Relaxed structures: P312 SrGeTeO6(11-22) on Fm-3m BaF2(111)

1 cell of SrGeTeO6(11-22) on 4 of BaF2(111), with [11-2-3] along [1-21]; the film is strained by +1.8% and −0.8% in the plane and −0.2% along its normal. The learned potential PET-MAD placed the film on the substrate, for up to three pairs of terminations. DFT then relaxed up to 6 Å on each side of the interface, with the rest of the substrate held and the rest of the film rigid, and the same atoms of each slab alone.

The interface (24 Ba, 48 F, 10 Ge, 60 O, 10 Sr and 10 Te atoms), relaxed in r2SCAN+rVV10:
162
Lattice="0 7.5386 0 -8.7048 0 0 0 0 53.76" pbc="T T F"
F -6.528 3.768 7.291
F -2.176 3.768 7.291
F -4.352 7.537 7.291
F 0 7.537 7.291
Ba -6.532 1.251 8.116
Ba -2.179 1.251 8.116
Ba -4.355 5.02 8.116
Ba -0.003 5.02 8.116
F -4.353 2.509 9.024
F -0.001 2.509 9.024
F -6.529 6.278 9.024
F -2.177 6.278 9.024
F -6.528 1.258 10.76
F -2.175 1.258 10.76
F -4.352 5.028 10.76
F 0.001 5.028 10.76
Ba -4.357 2.512 11.67
Ba -0.004 2.512 11.67
Ba -6.533 6.282 11.67
Ba -2.181 6.282 11.67
F -4.352 0 12.571
F 0 0 12.571
F -6.529 3.769 12.571
F -2.176 3.769 12.571
F -4.352 2.513 14.348
F 0 2.513 14.348
F -6.529 6.282 14.348
F -2.176 6.282 14.348
Ba -4.352 0 15.236
Ba 0 0 15.236
Ba -6.529 3.769 15.236
Ba -2.176 3.769 15.236
F -6.529 1.256 16.125
F -2.176 1.256 16.125
F -4.352 5.026 16.125
F 0 5.026 16.125
F -4.352 0 17.902
F 0 0 17.902
F -6.529 3.769 17.902
F -2.176 3.769 17.902
Ba -6.529 1.256 18.79
Ba -2.176 1.256 18.79
Ba -4.352 5.026 18.79
Ba 0 5.026 18.79
F -4.352 2.513 19.678
F 0 2.513 19.678
F -6.529 6.282 19.678
F -2.176 6.282 19.678
F -6.529 1.256 21.455
F -2.176 1.256 21.455
F -4.352 5.026 21.455
F 0 5.026 21.455
Ba -4.379 2.503 22.347
Ba -2.178 6.308 22.317
Ba -8.679 2.522 22.355
Ba -6.527 6.251 22.391
F -8.687 0.026 23.25
F -2.183 3.77 23.173
F -4.369 7.538 23.243
F -6.521 3.736 23.328
F -2.156 6.274 24.93
F -4.363 2.561 25.045
F -0.003 2.63 25.078
F -6.558 6.153 25.062
Ba -2.228 3.786 25.755
Ba -8.689 0.04 25.915
Ba -4.38 7.508 25.959
Ba -6.486 3.656 26.144
F -6.535 1.181 26.643
F -2.171 1.38 26.647
F -4.533 5.065 27.15
F -8.274 5.185 27.304
O -2.1 5.397 27.747
O -4.041 7.281 28.556
O -0.276 7.342 28.621
Ge -3.608 5.615 28.904
Te -0.664 5.571 29.003
Sr -2.282 1.406 29.058
O -0.518 3.65 29.246
O -3.67 3.678 29.193
O -6.457 3.254 29.421
O -2.148 5.91 30.157
O -7.972 5.51 30.306
O -4.901 5.526 30.272
Sr -6.381 7.529 30.469
Ge -7.883 3.623 30.62
Te -4.985 3.642 30.618
O -8.109 1.776 31.012
O -4.696 1.766 31.011
O -2.09 1.531 31.387
O -6.454 3.896 31.834
O -3.732 3.765 32.099
O -0.413 3.78 32.079
Ge -3.531 1.925 32.529
Te -0.602 1.913 32.523
Sr -2.088 5.641 32.594
O -3.712 0.055 32.908
O -0.429 0.037 32.96
O -6.437 7.374 33.148
O -2.087 2.261 33.698
O -8.027 2.032 33.95
O -4.722 2.061 33.982
Ge -7.883 0.163 34.359
Te -4.963 0.162 34.36
Sr -6.421 3.933 34.359
O -8.049 5.845 34.764
O -4.805 5.815 34.796
O -2.099 5.524 35.03
O -6.439 0.495 35.541
O -3.675 0.266 35.793
O -0.369 0.295 35.825
Sr -2.069 2.167 36.201
Ge -3.53 5.935 36.202
Te -0.611 5.935 36.203
O -0.453 4.049 36.639
O -3.697 4.08 36.607
O -6.451 3.759 36.873
O -2.087 6.268 37.383
O -8.027 6.038 37.635
O -4.722 6.068 37.667
Sr -6.421 0.401 38.044
Ge -7.883 4.17 38.045
Te -4.963 4.169 38.046
O -8.049 2.314 38.45
O -4.805 2.283 38.481
O -2.099 1.993 38.716
O -6.439 4.502 39.226
O -3.675 4.272 39.478
O -0.369 4.302 39.51
Ge -3.53 2.404 39.888
Te -0.611 2.403 39.889
Sr -2.069 6.173 39.887
O -3.697 0.548 40.293
O -0.453 0.517 40.324
O -6.451 0.227 40.558
O -2.092 2.751 41.094
O -8.03 2.475 41.336
O -4.801 2.526 41.301
Sr -6.461 4.461 41.609
Ge -7.897 0.621 41.731
Te -4.969 0.644 41.739
O -8.086 6.318 42.112
O -4.794 6.301 42.175
O -2.132 6.17 42.344
O -6.459 0.977 42.921
O -3.754 0.748 43.247
O -0.34 0.742 43.271
Ge -3.539 6.418 43.593
Te -0.662 6.379 43.572
O -0.501 4.472 43.779
Sr -2.031 2.514 43.867
O -3.656 4.53 43.86
O -6.471 4.028 44.001
O -2.122 6.741 44.768
O -4.829 6.374 45.042
O -8.092 6.261 45.056
Ge -7.914 4.362 45.17
Te -5.052 4.457 45.201
Sr -6.739 1.066 45.294
O -8.468 2.801 45.654
O -4.477 2.804 45.761
O -6.508 4.673 46.434

The strained slab of P312 SrGeTeO6(11-22) alone (10 Ge, 60 O, 10 Sr and 10 Te atoms), relaxed in r2SCAN+rVV10:
90
Lattice="0 7.5386 0 -8.7048 0 0 0 0 32" pbc="T T F"
O -2.134 5.402 6.72
O -0.079 7.241 7.356
O -4.098 7.283 7.501
Sr -2.402 1.529 7.83
Te -0.684 5.618 7.936
Ge -3.537 5.728 7.985
O -0.454 3.71 8.086
O -3.725 3.823 8.095
O -6.448 3.36 8.373
O -2.086 6.06 9.139
Sr -6.373 0.019 9.277
O -8.017 5.551 9.288
O -4.826 5.609 9.376
Ge -7.874 3.668 9.541
Te -4.999 3.711 9.573
O -8.101 1.802 9.879
O -4.687 1.813 9.866
O -2.091 1.563 10.205
O -6.467 3.92 10.789
O -3.717 3.76 11.023
O -0.437 3.777 10.959
Ge -3.529 1.914 11.399
Te -0.606 1.902 11.385
Sr -2.089 5.629 11.523
O -0.44 0.03 11.826
O -3.704 0.054 11.777
O -6.439 7.367 12.02
O -2.089 2.249 12.57
O -8.03 2.02 12.822
O -4.724 2.049 12.854
Ge -7.885 0.151 13.232
Te -4.966 0.15 13.233
Sr -6.423 3.921 13.231
O -8.052 5.834 13.637
O -4.808 5.803 13.668
O -2.101 5.513 13.903
O -6.441 0.484 14.413
O -3.677 0.254 14.665
O -0.371 0.283 14.697
Sr -2.071 2.155 15.074
Ge -3.533 5.924 15.075
Te -0.613 5.923 15.076
O -0.455 4.037 15.511
O -3.699 4.068 15.479
O -6.454 3.747 15.745
O -2.089 6.256 16.256
O -8.03 6.027 16.508
O -4.724 6.056 16.54
Sr -6.423 0.389 16.917
Ge -7.885 4.158 16.918
Te -4.966 4.157 16.918
O -8.052 2.302 17.322
O -4.808 2.271 17.354
O -2.101 1.981 17.588
O -6.441 4.49 18.099
O -3.677 4.261 18.351
O -0.371 4.29 18.383
Ge -3.533 2.392 18.76
Te -0.613 2.391 18.761
Sr -2.071 6.162 18.759
O -3.699 0.536 19.165
O -0.455 0.506 19.197
O -6.454 0.215 19.431
O -2.094 2.74 19.967
O -8.032 2.463 20.209
O -4.803 2.515 20.174
Sr -6.463 4.449 20.482
Ge -7.899 0.61 20.604
Te -4.971 0.633 20.612
O -8.089 6.306 20.985
O -4.796 6.289 21.048
O -2.134 6.158 21.216
O -6.461 0.965 21.793
O -3.756 0.736 22.119
O -0.342 0.73 22.144
Te -0.665 6.367 22.445
Ge -3.542 6.406 22.466
Sr -2.033 2.502 22.74
O -3.658 4.518 22.733
O -0.503 4.46 22.651
O -6.474 4.016 22.874
O -2.124 6.729 23.641
O -8.095 6.25 23.929
O -4.832 6.362 23.914
Ge -7.917 4.35 24.042
Te -5.054 4.445 24.073
Sr -6.741 1.054 24.166
O -8.47 2.79 24.526
O -4.48 2.793 24.634
O -6.51 4.661 25.306
